Relaxed point defects in LaRhSe3 (Pnma)

Each is one defect in a periodic cell, named by the atoms that it adds and removes. Nearby atoms may have rearranged, and its site needn't be the most stable one. Unless it was free, the lattice is the bulk crystal's, which may come from another functional.

One Se vacancy (La16Rh16Se47, charge +2), relaxed in r2SCAN+rVV10:
79
Lattice="8.1244 -7.9728 0 8.1244 7.9728 0 0 0 13.5737" pbc="T T T"
Se 5.311 0.992 0.03
Rh 9.527 -2.974 0.66
Rh 1.34 0.998 0.663
Rh 9.529 0.997 0.662
Rh 9.528 4.967 0.653
Se 8.142 -4.981 1.349
Se 8.141 6.968 1.339
Se 8.13 -0.986 1.386
Se 8.131 2.983 1.381
La 4.938 -1.005 2.341
La 13.038 -0.99 2.313
La 4.937 2.982 2.347
La 13.031 2.96 2.307
Se 2.556 0.989 2.815
Se 10.743 -3.001 2.876
Se 10.732 0.996 2.879
Se 10.741 4.997 2.871
Se 6.652 -2.996 3.884
Se 6.657 0.992 3.911
Se 14.79 0.992 3.892
Se 6.658 4.979 3.879
La 8.962 -4.96 4.471
La 8.991 -0.991 4.482
La 8.995 3.001 4.476
La 8.961 6.975 4.47
Se 4.016 -0.955 5.439
Se 12.162 -0.998 5.417
Se 4.019 2.965 5.444
Se 12.163 2.993 5.411
Rh 5.43 -2.981 6.093
Rh 5.447 1.002 6.12
Rh 13.567 0.996 6.11
Rh 5.433 4.977 6.094
Se 6.833 -4.967 6.774
Se 9.38 -2.994 6.797
Se 6.858 -1.003 6.782
Se 14.959 -1.013 6.773
Se 1.248 1.003 6.772
Se 9.392 1.004 6.782
Se 6.865 2.992 6.783
Se 9.382 5 6.787
Rh 10.774 -4.995 7.497
Rh 2.648 -0.969 7.494
Rh 10.797 -1.003 7.472
Rh 10.797 3.003 7.468
Se 4.07 -2.971 8.159
Se 12.196 -2.996 8.157
Se 4.07 1.004 8.171
Se 12.196 1.003 8.159
La 7.207 -6.983 9.025
La 7.273 -2.993 9.092
La 7.287 0.984 9.08
La 7.28 4.975 9.09
Se 9.586 -0.986 9.698
Se 1.406 -0.94 9.745
Se 9.587 2.987 9.688
Se 9.532 -5.033 9.752
Se 5.584 -4.996 10.723
Se 5.546 -0.999 10.689
Se 13.7 -0.99 10.719
Se 5.547 2.992 10.684
La 3.219 -2.988 11.206
La 11.344 -2.97 11.202
La 3.314 1.003 11.204
La 11.368 1.01 11.273
Se 8.104 -2.947 12.236
Se 8.131 0.992 12.205
Se 8.106 4.929 12.225
Rh 14.859 -1.104 12.946
Rh 6.716 -0.965 12.929
Rh 6.717 2.949 12.922
Rh 6.734 -4.888 12.96
Se 10.909 -4.975 13.522
Se 5.323 -2.964 13.544
Se 2.783 -0.994 13.516
Se 13.611 0.982 13.547
Se 5.32 4.938 13.54
Se 10.939 -0.987 13.555
Se 10.939 2.985 13.552

One Se vacancy (La16Rh16Se47, charge +1, atomic moments summing to 0.7 μB), loosely relaxed in r2SCAN+rVV10:
79
Lattice="8.1244 -7.9728 0 8.1244 7.9728 0 0 0 13.5737" pbc="T T T"
Se 5.312 0.993 0.028
Rh 1.314 1.001 0.626
Rh 9.523 -2.976 0.662
Rh 9.526 0.998 0.664
Rh 9.523 4.975 0.656
Se 8.136 6.976 1.347
Se 8.139 -4.98 1.352
Se 8.127 -0.985 1.386
Se 8.127 2.987 1.383
La 4.921 -1.005 2.332
La 13.043 -0.993 2.295
La 4.914 2.983 2.339
La 13.037 2.968 2.292
Se 2.546 0.989 2.812
Se 10.742 -2.989 2.874
Se 10.729 0.998 2.882
Se 10.74 4.992 2.869
Se 6.649 -2.995 3.888
Se 6.659 0.994 3.912
Se 14.788 0.994 3.901
Se 6.648 4.978 3.887
La 8.974 -4.959 4.464
La 8.986 -1.005 4.479
La 8.992 3.018 4.475
La 8.969 6.968 4.464
Se 4.019 -0.974 5.437
Se 12.167 -1.001 5.412
Se 4.018 2.969 5.439
Se 12.168 2.99 5.408
Rh 5.436 -2.984 6.102
Rh 5.444 0.998 6.122
Rh 13.568 0.995 6.112
Rh 5.433 4.975 6.105
Se 6.846 -4.974 6.776
Se 9.381 -2.996 6.795
Se 6.859 -1.002 6.787
Se 14.97 -1.015 6.773
Se 1.249 0.998 6.778
Se 9.392 1.003 6.772
Se 6.862 2.988 6.788
Se 9.384 4.998 6.791
Rh 10.777 -4.997 7.497
Rh 2.655 -0.977 7.498
Rh 10.795 -0.999 7.465
Rh 10.797 2.997 7.464
Se 4.072 -2.98 8.166
Se 12.191 -2.994 8.166
Se 4.07 1.001 8.176
Se 12.192 1.001 8.165
La 7.217 -6.98 9.038
La 7.278 -2.997 9.096
La 7.288 0.986 9.085
La 7.282 4.98 9.092
Se 9.591 -0.986 9.689
Se 1.413 -0.944 9.746
Se 9.589 2.987 9.684
Se 9.533 -5.03 9.751
Se 5.594 -5.001 10.714
Se 5.546 -1.001 10.689
Se 13.71 -0.983 10.713
Se 5.55 2.992 10.685
La 3.222 -2.991 11.219
La 11.346 -2.974 11.217
La 3.297 1.012 11.222
La 11.379 1.011 11.279
Se 8.114 -2.954 12.222
Se 8.129 0.992 12.204
Se 8.113 4.942 12.216
Rh 14.871 -1.078 12.95
Rh 6.718 -0.976 12.926
Rh 6.72 2.961 12.921
Rh 6.749 -4.907 12.957
Se 10.901 -4.979 13.513
Se 2.776 -0.989 13.503
Se 10.937 -0.988 13.548
Se 10.936 2.989 13.548
Se 5.317 -2.969 13.555
Se 13.591 0.99 13.565
Se 5.32 4.947 13.553

One La vacancy (La15Rh16Se48, charge -3), loosely relaxed in r2SCAN+rVV10:
79
Lattice="8.1244 -7.9728 0 8.1244 7.9728 0 0 0 13.5737" pbc="T T T"
Se 5.324 -2.975 0.002
Se 13.446 0.992 0.004
Se 5.324 4.957 0.003
Rh 9.53 -3.015 0.701
Rh 1.371 0.999 0.688
Rh 9.539 0.996 0.672
Rh 9.532 5.011 0.698
Se 8.11 -4.979 1.395
Se 8.127 -0.99 1.401
Se 8.129 2.986 1.399
Se 8.112 6.977 1.393
La 4.928 -0.963 2.256
La 13.059 -1.021 2.281
La 4.927 2.936 2.256
La 13.056 2.999 2.283
Se 10.75 -2.992 2.9
Se 2.589 1.001 2.902
Se 10.76 1 2.878
Se 10.749 5 2.898
Se 6.66 -2.985 3.902
Se 6.676 1 3.903
Se 14.783 0.996 3.897
Se 6.66 4.974 3.901
La 8.988 -4.966 4.469
La 8.972 -0.975 4.455
La 8.976 2.994 4.455
La 8.986 6.987 4.471
Se 4.059 -0.988 5.399
Se 12.18 -1.001 5.39
Se 4.06 2.978 5.395
Se 12.178 2.993 5.388
Rh 5.449 -2.984 6.112
Rh 5.433 0.997 6.134
Rh 13.569 0.996 6.105
Rh 5.45 4.975 6.112
Se 6.855 -4.993 6.794
Se 9.377 -2.977 6.751
Se 6.858 -0.997 6.8
Se 14.977 -0.994 6.795
Se 1.25 1.004 6.767
Se 9.373 1.003 6.774
Se 6.859 2.981 6.805
Se 9.377 4.984 6.752
Rh 10.78 -4.985 7.44
Rh 2.653 -0.985 7.442
Rh 10.794 -0.994 7.448
Rh 10.794 2.996 7.447
Se 4.06 -2.978 8.159
Se 12.184 -2.991 8.155
Se 4.063 1.002 8.173
Se 12.189 1.002 8.158
La 7.296 -3.013 9.115
La 7.227 0.981 9.136
La 7.286 4.989 9.116
La 7.304 -6.989 9.15
Se 9.546 -5.013 9.644
Se 1.415 -0.972 9.64
Se 9.617 -1.011 9.674
Se 9.611 3.006 9.67
Se 5.504 -4.98 10.7
Se 5.603 -1.016 10.667
Se 13.623 -1.011 10.704
Se 5.599 2.99 10.668
La 11.323 -3.188 11.243
La 3.199 -2.78 11.245
La 11.321 1.006 11.263
Se 8.127 -6.98 12.216
Se 8.163 -3.015 12.21
Se 8.15 0.993 12.212
Se 8.161 5 12.209
Rh 6.726 -4.998 12.911
Rh 6.761 -1 12.9
Rh 14.851 -0.987 12.911
Rh 6.758 2.986 12.899
Se 10.934 -1.024 13.544
Se 5.297 0.991 13.527
Se 10.934 3.024 13.545
Se 10.917 -5.023 13.568
Se 2.794 -0.942 13.559

One La vacancy (La15Rh16Se48, charge -2, atomic moments summing to 0.7 μB), relaxed in r2SCAN+rVV10:
79
Lattice="8.1244 -7.9728 0 8.1244 7.9728 0 0 0 13.5737" pbc="T T T"
Se 5.321 -2.958 0.003
Se 5.334 0.993 0.001
Se 13.438 0.991 0.007
Se 5.324 4.941 0.009
Rh 9.538 -3.019 0.694
Rh 1.369 0.994 0.689
Rh 9.546 0.993 0.666
Rh 9.539 5.005 0.694
Se 8.111 -4.974 1.392
Se 8.137 -0.992 1.383
Se 8.138 2.985 1.385
Se 8.11 6.969 1.392
La 4.911 -0.986 2.282
La 13.056 -1.021 2.291
La 4.911 2.959 2.285
La 13.049 2.997 2.292
Se 10.741 -2.987 2.9
Se 2.587 1.001 2.904
Se 10.752 1.001 2.879
Se 10.743 4.995 2.898
Se 6.659 -2.982 3.898
Se 6.677 0.995 3.89
Se 14.785 0.996 3.895
Se 6.66 4.97 3.9
La 8.977 -4.957 4.476
La 8.973 -0.983 4.462
La 8.978 3.007 4.463
La 8.978 6.981 4.478
Se 4.057 -0.986 5.405
Se 12.177 -0.997 5.392
Se 4.056 2.983 5.406
Se 12.178 2.992 5.389
Rh 5.449 -2.984 6.107
Rh 5.436 0.999 6.125
Rh 13.57 0.996 6.103
Rh 5.448 4.98 6.111
Se 6.851 -4.994 6.79
Se 9.381 -2.971 6.757
Se 6.857 -1 6.795
Se 14.974 -0.993 6.794
Se 1.251 1.01 6.771
Se 9.379 1.006 6.774
Se 6.859 2.983 6.795
Se 9.38 4.988 6.758
Rh 10.794 -0.988 7.449
Rh 10.795 2.998 7.448
Rh 10.775 -4.979 7.451
Rh 2.649 -0.985 7.451
Se 4.062 -2.977 8.152
Se 12.183 -2.988 8.153
Se 4.065 1.003 8.165
Se 12.191 1.005 8.155
La 7.301 -6.985 9.144
La 7.303 -3.021 9.109
La 7.239 0.987 9.128
La 7.293 4.984 9.108
Se 1.416 -0.96 9.65
Se 9.549 -5.016 9.656
Se 9.617 -1.011 9.676
Se 9.616 3.009 9.673
Se 5.506 -4.982 10.699
Se 5.61 -1.021 10.658
Se 13.628 -1.01 10.699
Se 5.603 2.993 10.665
La 11.335 -3.18 11.228
La 3.204 -2.787 11.225
La 11.329 1.005 11.254
Se 8.117 -6.986 12.226
Se 8.155 -3.02 12.216
Se 8.154 0.992 12.205
Se 8.154 4.996 12.216
Rh 6.718 -4.998 12.912
Rh 6.754 -0.996 12.895
Rh 14.842 -0.991 12.912
Rh 6.753 2.982 12.899
Se 10.907 -5.049 13.547
Se 10.943 -1.036 13.539
Se 2.782 -0.93 13.543
Se 10.941 3.031 13.539

One Rh vacancy (La16Rh15Se48, charge -3), loosely relaxed in r2SCAN+rVV10:
79
Lattice="8.1244 -7.9728 0 8.1244 7.9728 0 0 0 13.5737" pbc="T T T"
Se 5.304 0.992 0.005
Rh 9.48 -2.928 0.689
Rh 9.513 0.999 0.682
Rh 9.483 4.928 0.689
Se 8.014 -4.82 1.447
Se 8.091 -0.962 1.388
Se 8.091 2.962 1.389
Se 8.013 6.814 1.449
La 4.828 -0.991 2.272
La 13.151 -1.035 2.26
La 4.824 2.964 2.273
La 13.151 3.01 2.263
Se 10.736 -2.948 2.882
Se 2.639 0.997 2.942
Se 10.752 1.001 2.884
Se 10.737 4.951 2.882
Se 6.651 0.995 3.902
Se 14.791 0.995 3.914
Se 6.633 -2.969 3.961
Se 6.633 4.962 3.964
La 9 -4.997 4.387
La 9.003 7.015 4.39
La 8.982 -0.983 4.453
La 8.982 3.001 4.453
Se 4.088 -1.018 5.407
Se 12.196 -1.012 5.413
Se 4.086 3.008 5.406
Se 12.194 2.995 5.412
Rh 5.453 0.995 6.128
Rh 13.584 0.992 6.127
Rh 5.465 -2.979 6.162
Rh 5.466 4.966 6.163
Se 9.382 -2.987 6.747
Se 9.387 4.99 6.746
Se 6.89 -5.002 6.808
Se 6.871 -0.992 6.81
Se 15.016 -0.993 6.807
Se 1.25 0.999 6.76
Se 9.383 1.002 6.757
Se 6.872 2.975 6.81
Rh 10.791 -4.979 7.435
Rh 2.671 -0.994 7.433
Rh 10.791 -0.994 7.45
Rh 10.794 2.991 7.449
Se 4.047 -2.988 8.205
Se 12.165 -2.984 8.206
Se 4.05 1.002 8.171
Se 12.186 0.998 8.168
La 7.261 -3.006 9.092
La 7.247 0.99 9.115
La 7.262 4.977 9.09
La 7.294 -6.98 9.158
Se 9.59 -4.97 9.646
Se 1.468 -1.01 9.649
Se 9.573 -0.985 9.662
Se 9.576 2.98 9.662
Se 5.531 -4.98 10.686
Se 5.518 -0.986 10.679
Se 13.656 -1.009 10.682
Se 5.515 2.97 10.679
La 3.214 -2.975 11.291
La 11.341 -2.995 11.286
La 11.351 1.004 11.261
La 3.051 1.007 11.436
Se 8.17 -6.976 12.083
Se 8.141 -2.972 12.192
Se 8.141 0.997 12.191
Se 8.14 4.962 12.197
Rh 6.783 -4.985 12.887
Rh 6.733 -0.994 12.887
Rh 14.91 -0.993 12.885
Rh 6.731 2.986 12.888
Se 10.891 -4.888 13.518
Se 5.341 -3.008 13.531
Se 2.765 -1.073 13.514
Se 5.342 4.999 13.53
Se 10.945 -0.975 13.559
Se 13.512 0.994 13.561
Se 10.945 2.976 13.559

One Rh vacancy (La16Rh15Se48, charge -2, atomic moments summing to 0.7 μB), loosely relaxed in r2SCAN+rVV10:
79
Lattice="8.1244 -7.9728 0 8.1244 7.9728 0 0 0 13.5737" pbc="T T T"
Se 5.31 0.992 0.005
Se 13.52 0.997 0.005
Rh 9.491 -2.918 0.69
Rh 9.524 1 0.674
Rh 9.489 4.92 0.685
Se 8.047 -4.807 1.419
Se 8.104 -0.953 1.382
Se 8.1 2.958 1.384
Se 8.039 6.815 1.431
La 4.818 -0.98 2.287
La 13.136 -1.032 2.277
La 4.819 2.953 2.286
La 13.113 3.001 2.283
Se 10.731 -2.948 2.888
Se 2.595 1.003 2.931
Se 10.754 1 2.88
Se 10.729 4.949 2.886
Se 6.636 -2.963 3.932
Se 6.645 0.992 3.898
Se 14.792 0.998 3.903
Se 6.634 4.954 3.947
La 8.997 -4.996 4.42
La 8.995 7.014 4.41
La 8.98 -0.98 4.462
La 8.974 2.996 4.462
Se 4.078 -1.01 5.406
Se 12.192 -1.01 5.411
Se 4.079 3.004 5.408
Se 12.193 2.99 5.406
Rh 5.464 -2.986 6.14
Rh 5.451 0.996 6.123
Rh 13.583 0.99 6.118
Rh 5.463 4.969 6.152
Se 6.881 -5.001 6.803
Se 9.382 -2.983 6.756
Se 6.865 -0.996 6.802
Se 15.008 -0.996 6.799
Se 1.247 0.999 6.776
Se 9.384 1.002 6.764
Se 6.867 2.976 6.808
Se 9.388 4.988 6.751
Rh 10.791 -4.98 7.439
Rh 2.671 -0.995 7.438
Rh 10.797 2.989 7.447
Rh 10.792 -0.994 7.451
Se 4.059 -2.991 8.185
Se 12.171 -2.984 8.195
Se 4.052 1.001 8.17
Se 12.192 0.998 8.162
La 7.262 -3.001 9.09
La 7.253 0.988 9.111
La 7.263 4.98 9.087
La 7.281 -6.982 9.151
Se 9.588 -4.971 9.651
Se 1.466 -1.007 9.655
Se 9.576 -0.984 9.664
Se 9.579 2.984 9.66
Se 5.537 -4.975 10.698
Se 5.519 -0.988 10.684
Se 13.658 -1.013 10.692
Se 5.515 2.971 10.682
La 3.215 -2.978 11.28
La 11.34 -2.989 11.28
La 11.358 1.005 11.256
La 3.08 1.001 11.399
Se 8.159 -6.984 12.099
Se 8.146 -2.97 12.193
Se 8.14 0.998 12.19
Se 8.14 4.959 12.197
Rh 6.804 -4.994 12.906
Rh 6.736 -0.986 12.894
Rh 14.919 -0.992 12.897
Rh 6.733 2.984 12.892
Se 10.872 -4.911 13.509
Se 2.747 -1.064 13.508
Se 5.339 4.984 13.549
Se 5.344 -2.989 13.556
Se 10.96 -0.971 13.558
Se 10.953 2.978 13.555

One interstitial Se atom (La16Rh16Se49, charge -2), loosely relaxed in r2SCAN+rVV10:
81
Lattice="8.1244 -7.9728 0 8.1244 7.9728 0 0 0 13.5737" pbc="T T T"
Rh 10.106 4.978 0.549
Rh 9.507 -2.986 0.644
Rh 1.378 1.148 0.647
Rh 9.502 0.856 0.655
Se 8.071 -4.915 1.342
Se 8.071 -1.063 1.354
Se 7.784 7.572 1.448
Se 7.812 2.438 1.466
Se 8.199 5.029 1.89
La 4.966 -0.98 2.219
La 13.103 2.952 2.227
La 13.038 -0.993 2.281
La 4.911 2.961 2.276
Se 10.707 -2.988 2.87
Se 2.593 1.017 2.872
Se 10.729 0.981 2.877
Se 11.092 4.975 2.907
Se 6.688 -2.989 3.896
Se 6.6 1.001 4.005
Se 14.734 0.984 4.016
Se 6.449 4.977 4.115
La 8.964 3.073 4.376
La 8.974 6.912 4.39
La 8.974 -4.983 4.467
La 8.973 -0.977 4.462
Se 4.059 -0.984 5.385
Se 12.2 2.957 5.381
Se 12.142 -1.01 5.456
Se 4.011 2.982 5.454
Rh 5.445 -3 6.094
Rh 5.425 0.985 6.174
Rh 13.558 0.989 6.181
Rh 5.357 4.971 6.261
Se 1.221 0.969 6.731
Se 9.349 1.031 6.715
Se 9.373 4.986 6.719
Se 6.847 -4.992 6.791
Se 9.338 -2.986 6.757
Se 6.844 -1.007 6.787
Se 14.971 -1.034 6.831
Se 6.84 3 6.834
Rh 2.648 -0.997 7.42
Rh 10.774 2.99 7.406
Rh 10.725 -4.988 7.47
Rh 10.722 -0.992 7.466
Se 4.046 -2.992 8.131
Se 3.998 1.002 8.197
Se 12.121 0.995 8.192
Se 12.054 -2.989 8.28
La 7.254 -7.001 9.071
La 7.213 -3 9.075
La 7.251 0.986 9.066
La 7.313 4.969 9.135
Se 1.459 -0.999 9.632
Se 9.584 2.985 9.618
Se 9.51 -4.973 9.672
Se 9.509 -1.011 9.666
Se 5.501 -4.994 10.628
Se 5.504 -1.005 10.635
Se 13.685 -1.041 10.645
Se 5.567 3.018 10.653
La 11.332 -2.987 11.234
La 3.195 1.018 11.179
La 11.302 0.966 11.18
La 3.165 -2.989 11.272
Se 8.149 -6.952 12.134
Se 8.16 0.972 12.145
Se 8.125 -2.99 12.155
Se 8.335 4.986 12.3
Rh 6.721 -4.973 12.833
Rh 6.727 -1.013 12.84
Rh 14.917 -0.962 12.868
Rh 6.802 2.962 12.877
Se 5.297 1.023 13.437
Se 13.415 0.967 13.428
Se 10.958 -4.934 13.53
Se 5.302 -2.99 13.506
Se 10.958 -1.034 13.535
Se 2.828 -0.777 13.529
Se 10.967 2.773 13.52
Se 5.364 4.982 13.543

One interstitial Se atom (La16Rh16Se49, charge -1, atomic moments summing to 0.8 μB), loosely relaxed in r2SCAN+rVV10:
81
Lattice="8.1244 -7.9728 0 8.1244 7.9728 0 0 0 13.5737" pbc="T T T"
Rh 9.489 -2.986 0.628
Rh 10.207 4.991 0.554
Rh 9.485 0.838 0.664
Rh 1.361 1.163 0.662
Se 8.051 -4.904 1.35
Se 8.049 -1.071 1.355
Se 7.814 7.529 1.448
Se 7.826 2.453 1.462
Se 8.261 4.996 1.855
La 4.974 -0.963 2.248
La 13.024 -0.99 2.284
La 13.109 2.939 2.252
La 4.896 2.963 2.285
Se 10.697 -2.987 2.853
Se 2.586 1.02 2.88
Se 10.717 0.979 2.88
Se 11.116 4.98 2.937
Se 6.68 -2.992 3.904
Se 6.611 1.007 4.006
Se 14.745 0.975 4.01
Se 6.467 4.977 4.072
La 8.973 3.066 4.405
La 8.985 6.915 4.418
La 8.97 -4.977 4.469
La 8.972 -0.982 4.466
Se 4.061 -0.979 5.393
Se 12.144 -1.008 5.447
Se 4.016 2.983 5.446
Se 12.194 2.954 5.391
Rh 5.442 -2.998 6.096
Rh 5.429 0.99 6.17
Rh 13.559 0.986 6.174
Rh 5.367 4.973 6.234
Se 1.224 0.976 6.737
Se 9.352 1.023 6.725
Se 9.376 4.985 6.732
Se 6.845 -4.992 6.787
Se 9.34 -2.987 6.759
Se 6.843 -1.006 6.785
Se 14.973 -1.032 6.821
Se 6.843 3.003 6.823
Rh 2.65 -0.991 7.425
Rh 10.775 2.983 7.415
Rh 10.732 -4.984 7.465
Rh 10.732 -1 7.463
Se 4.045 -2.992 8.129
Se 12.077 -2.99 8.25
Se 4.005 1.007 8.19
Se 12.128 0.989 8.189
La 7.245 -6.998 9.062
La 7.212 -2.998 9.069
La 7.247 0.987 9.058
La 7.312 4.97 9.13
Se 1.45 -0.984 9.632
Se 9.576 2.972 9.625
Se 9.511 -4.962 9.666
Se 9.512 -1.018 9.665
Se 5.485 -4.996 10.632
Se 5.486 -0.998 10.634
Se 13.694 -1.04 10.649
Se 5.576 3.02 10.656
La 3.161 -2.988 11.197
La 11.344 -2.989 11.225
La 3.193 1.041 11.162
La 11.307 0.953 11.169
Se 8.138 -6.92 12.152
Se 8.081 -2.99 12.158
Se 8.139 0.939 12.157
Se 8.376 4.986 12.294
Rh 6.682 -4.971 12.846
Rh 6.682 -1.011 12.849
Rh 14.935 -0.96 12.866
Rh 6.817 2.954 12.876
Se 13.416 0.949 13.439
Se 5.294 1.044 13.442
Se 10.946 -4.927 13.529
Se 5.234 -2.993 13.521
Se 10.946 -1.043 13.531
Se 2.822 -0.725 13.539
Se 10.938 2.733 13.539
Se 5.384 4.982 13.543

One interstitial La atom (La17Rh16Se48, charge +3), loosely relaxed in r2SCAN+rVV10:
81
Lattice="8.1244 -7.9728 0 8.1244 7.9728 0 0 0 13.5737" pbc="T T T"
Se 5.24 4.972 0.069
Rh 1.406 0.924 0.614
Rh 9.532 1.062 0.615
Rh 9.521 4.979 0.651
La 10.115 -2.979 0.923
Rh 7.422 -3.009 0.995
Se 8.117 3.006 1.376
Se 8.119 6.954 1.377
Se 7.912 -5.368 1.48
Se 7.931 -0.642 1.494
La 4.894 -0.989 2.332
La 13.01 2.95 2.334
La 13.224 -0.948 2.41
La 5.092 2.923 2.41
Se 2.632 1.024 2.842
Se 10.759 0.962 2.841
Se 10.75 4.979 2.859
Se 11.089 -2.991 3.529
Se 6.83 -3.001 3.698
Se 6.77 4.975 3.927
Se 6.725 0.977 3.993
Se 14.853 1.004 3.998
La 9.074 2.99 4.482
La 9.076 6.985 4.483
La 9.074 -4.991 4.605
La 9.067 -0.976 4.604
Se 4.105 -0.993 5.394
Se 12.224 2.965 5.401
Se 12.288 -0.927 5.488
Se 4.161 2.904 5.491
Rh 5.495 -2.998 6.029
Rh 5.539 4.975 6.117
Rh 5.54 0.974 6.166
Rh 13.659 0.999 6.172
Se 6.916 -4.942 6.802
Se 6.918 -1.064 6.802
Se 15.066 -1.005 6.785
Se 1.335 0.984 6.815
Se 9.46 1.008 6.816
Se 6.942 2.974 6.788
Se 9.442 4.982 6.777
Se 9.439 -2.991 6.867
Rh 10.86 -4.993 7.5
Rh 2.738 -1.018 7.466
Rh 10.859 -0.999 7.494
Rh 10.857 3.003 7.479
Se 4.169 -2.995 8.067
Se 12.274 -2.995 8.134
Se 4.139 0.965 8.179
Se 12.253 1.013 8.181
La 7.296 -6.976 9.053
La 7.299 -3.002 9.11
La 7.295 0.961 9.058
La 7.29 4.973 9.073
Se 1.456 -1.016 9.638
Se 9.571 3.01 9.649
Se 9.604 -4.994 9.714
Se 9.604 -1.002 9.713
Se 5.584 -4.965 10.662
Se 5.587 -1.024 10.667
Se 13.703 -0.985 10.658
Se 5.582 2.964 10.656
La 11.479 -2.989 11.035
La 3.172 -2.984 11.125
La 3.29 0.916 11.086
La 11.407 1.083 11.081
Se 8.108 -7.077 12.172
Se 8.21 -2.972 12.196
Se 8.108 1.072 12.176
Se 8.1 4.972 12.207
Rh 6.771 -5.047 12.87
Rh 14.822 -1.028 12.906
Rh 6.763 -0.942 12.887
Rh 6.699 3.001 12.906
Se 11.133 -0.647 13.384
Se 2.997 2.647 13.387
Se 5.145 -3.009 13.501
Se 2.796 -1.04 13.509
Se 5.34 0.964 13.522
Se 13.47 1.018 13.508
Se 10.918 3.029 13.509

One interstitial La atom (La17Rh16Se48, charge +1), loosely relaxed in r2SCAN+rVV10:
81
Lattice="8.1244 -7.9728 0 8.1244 7.9728 0 0 0 13.5737" pbc="T T T"
Se 2.805 -0.65 0.047
Se 10.932 2.646 0.044
Se 5.085 -2.991 0.109
Se 5.504 4.983 0.153
Rh 9.449 -2.986 0.645
Rh 9.405 0.777 0.691
Rh 1.281 1.223 0.691
La 8.538 5.003 1.274
Se 7.99 -4.85 1.387
Se 7.993 -1.119 1.389
Se 15.837 -0.277 1.591
Se 7.735 2.303 1.588
La 4.816 -0.989 2.395
La 12.949 -0.98 2.365
La 4.834 2.945 2.357
La 12.948 2.964 2.385
Se 10.668 -2.991 2.878
Se 10.635 0.948 2.92
Se 2.504 1.053 2.917
Se 10.73 4.983 3.209
Se 6.653 -2.999 3.83
Se 6.691 4.978 3.888
Se 6.562 0.974 4.059
Se 14.688 1.011 4.06
La 8.934 -4.948 4.487
La 8.934 -1.014 4.481
La 8.949 2.961 4.636
La 8.95 7.021 4.642
Se 4.029 -0.934 5.439
Se 12.16 2.918 5.436
Se 12.146 -1.002 5.45
Se 4.022 2.979 5.453
Rh 5.443 -2.993 6.001
Rh 5.424 4.976 6.138
Rh 5.414 0.984 6.216
Rh 13.542 0.996 6.218
Se 6.83 -4.97 6.792
Se 9.347 -2.987 6.792
Se 6.833 -1.023 6.788
Se 1.225 1.042 6.841
Se 9.351 0.958 6.835
Se 14.942 -1.02 6.863
Se 6.815 2.993 6.866
Se 9.341 4.986 6.862
Rh 10.758 -4.96 7.506
Rh 2.632 -0.967 7.487
Rh 10.758 -1.02 7.5
Rh 10.759 2.96 7.477
Se 4.137 -2.988 7.974
Se 12.177 -2.989 8.158
Se 3.999 1.024 8.247
Se 12.125 0.97 8.245
La 7.177 -6.964 9.088
La 7.249 -2.994 9.115
La 7.175 0.951 9.085
La 7.219 4.985 9.145
Se 1.342 -0.871 9.647
Se 9.465 2.866 9.634
Se 9.536 -4.93 9.713
Se 9.534 -1.047 9.706
La 3.158 -2.983 10.593
Se 5.467 -4.998 10.669
Se 5.469 -0.991 10.677
Se 13.682 -1.017 10.738
Se 5.555 3.006 10.737
La 11.301 0.938 11.222
La 3.182 1.048 11.228
La 11.364 -2.975 11.27
Se 8.33 4.98 12.073
Se 8.037 -6.831 12.218
Se 7.986 -2.991 12.217
Se 8.038 0.85 12.222
Rh 6.561 -4.943 12.924
Rh 6.563 -1.037 12.928
Rh 14.921 -0.893 12.948
Rh 6.803 2.895 12.947
Rh 10.752 4.985 13.042
Se 10.92 -4.914 13.544
Se 10.922 -1.058 13.548
Se 5.243 1.034 13.517
Se 13.359 0.959 13.509

One interstitial La atom (La17Rh16Se48, charge +2, atomic moments summing to 0.9 μB), loosely relaxed in r2SCAN+rVV10:
81
Lattice="8.1244 -7.9728 0 8.1244 7.9728 0 0 0 13.5737" pbc="T T T"
Se 5.24 4.972 0.041
Rh 1.42 0.91 0.618
Rh 9.547 1.078 0.618
Rh 9.523 4.978 0.655
La 9.991 -2.98 0.894
Rh 7.323 -3.006 1.082
Se 8.124 3.006 1.379
Se 8.123 6.953 1.378
Se 7.94 -5.353 1.508
Se 7.955 -0.641 1.505
La 4.913 -0.993 2.335
La 13.033 2.956 2.339
La 13.196 -0.991 2.382
La 5.071 2.957 2.377
Se 2.646 1.018 2.845
Se 10.77 0.97 2.844
Se 10.758 4.98 2.861
Se 11.052 -2.994 3.458
Se 6.806 -2.998 3.77
Se 6.769 4.974 3.926
Se 6.714 0.988 3.998
Se 14.839 0.985 4.001
La 9.074 2.997 4.476
La 9.077 6.978 4.477
La 9.065 -4.994 4.584
La 9.059 -0.978 4.587
Se 4.109 -0.994 5.405
Se 12.23 2.968 5.408
Se 12.295 -0.934 5.471
Se 4.169 2.91 5.473
Rh 5.497 -2.997 6.056
Rh 5.543 4.974 6.118
Rh 5.541 0.979 6.17
Rh 13.662 0.995 6.173
Se 6.925 -4.946 6.802
Se 9.446 -2.993 6.848
Se 6.927 -1.055 6.806
Se 15.068 -1.005 6.791
Se 1.336 0.983 6.801
Se 9.461 1.009 6.803
Se 6.945 2.976 6.788
Se 9.445 4.983 6.774
Rh 10.864 -4.996 7.48
Rh 2.735 -1.014 7.466
Rh 10.861 -0.994 7.478
Rh 10.857 3.001 7.473
Se 4.159 -2.993 8.1
Se 12.269 -2.995 8.134
Se 4.134 0.969 8.185
Se 12.253 1.013 8.184
La 7.3 -6.968 9.058
La 7.32 -3.008 9.116
La 7.3 0.969 9.059
La 7.292 4.966 9.073
Se 1.454 -1.011 9.642
Se 9.578 3.006 9.648
Se 9.624 -5.001 9.693
Se 9.62 -0.985 9.691
Se 5.591 -4.968 10.675
Se 5.594 -1.018 10.675
Se 13.703 -0.991 10.66
Se 5.576 2.969 10.663
La 3.18 -2.981 11.118
La 11.45 -2.985 11.058
La 3.291 0.918 11.113
La 11.414 1.084 11.106
Se 8.186 -2.989 12.115
Se 8.126 -7.071 12.178
Se 8.126 1.064 12.179
Se 8.107 4.97 12.205
Rh 6.789 -5.06 12.885
Rh 14.834 -1.023 12.904
Rh 6.782 -0.947 12.895
Rh 6.71 2.994 12.906
Se 11.115 -0.673 13.382
Se 2.979 2.674 13.385
Se 5.142 -3.006 13.494
Se 2.808 -1.049 13.512
Se 5.349 0.954 13.527
Se 13.478 1.019 13.517
Se 10.936 3.038 13.513
